Relaxed structures: Cmcm SrSn(010) on Fddd TiGe2(010)

2 cells of SrSn(010) on 2 of TiGe2(010), with [100] along [100]; the film is strained by −1.1% and −2.9% in the plane and +1.1% along its normal. The learned potential PET-MAD placed the film on the substrate, for up to three pairs of terminations. DFT then relaxed up to 6 Å on each side of the interface, with the rest of the substrate held and the rest of the film rigid, and the same atoms of each slab alone.

The interface (24 Ge, 8 Sn, 8 Sr and 12 Ti atoms), relaxed in r2SCAN+rVV10:
52
Lattice="5.0156 0 0 0 8.7395 0 0 0 38.4" pbc="T T F"
Ge 3.773 2.191 7.362
Ge 1.266 6.561 7.362
Ti 0.006 0.001 8.077
Ti 2.514 4.371 8.077
Ge 1.263 2.184 8.573
Ge 3.771 6.554 8.573
Ge 0.004 4.365 9.184
Ge 2.512 8.735 9.184
Ti 3.761 2.184 10.131
Ti 1.254 6.554 10.131
Ge 0.002 0 10.804
Ge 2.51 4.37 10.804
Ge 1.252 2.185 11.445
Ge 3.759 6.555 11.445
Ti 2.507 0.002 12.169
Ti 0 4.372 12.169
Ge 3.762 2.185 12.903
Ge 1.254 6.555 12.903
Ge 0 0 13.632
Ge 2.508 4.37 13.632
Ti 1.252 2.186 14.39
Ti 3.76 6.556 14.426
Ge 0.007 4.375 15.077
Ge 2.501 8.738 15.076
Ge 3.76 2.187 15.723
Ge 1.253 6.558 15.798
Ti 5.014 0.004 16.477
Ti 2.508 4.372 16.475
Ge 1.252 2.188 17.289
Ge 3.759 6.558 17.372
Ge 0.019 4.375 18.148
Ge 2.494 0.002 18.152
Ti 3.757 2.194 18.374
Ti 1.249 6.564 18.519
Ge 4.974 0.055 19.337
Ge 2.552 4.35 19.333
Sr 3.747 6.606 21.552
Sr 3.762 2.236 21.758
Sn 1.259 0.024 22.666
Sn 1.235 4.457 22.664
Sn 1.247 2.241 24.56
Sn 1.246 6.61 24.594
Sr 3.763 0.051 25.188
Sr 3.746 4.431 25.188
Sr 1.245 2.244 27.984
Sr 1.245 6.614 27.984
Sn 3.751 0.06 28.717
Sn 3.751 4.43 28.717
Sn 3.756 2.247 30.684
Sn 3.756 6.617 30.684
Sr 1.251 0.061 31.222
Sr 1.251 4.43 31.222

The strained slab of Cmcm SrSn(010) alone (8 Sn and 8 Sr atoms), relaxed in r2SCAN+rVV10:
16
Lattice="5.0156 0 0 0 8.7395 0 0 0 22.4" pbc="T T F"
Sr 3.748 2.269 6.539
Sr 3.748 6.638 6.539
Sn 1.24 0.084 7.13
Sn 1.24 4.453 7.13
Sn 1.239 2.268 9.095
Sn 1.239 6.638 9.095
Sr 3.747 0.083 9.839
Sr 3.747 4.453 9.839
Sr 1.238 2.262 12.558
Sr 1.238 6.631 12.558
Sn 3.744 0.078 13.29
Sn 3.744 4.448 13.29
Sn 3.748 2.265 15.257
Sn 3.748 6.635 15.257
Sr 1.244 0.078 15.795
Sr 1.244 4.448 15.795
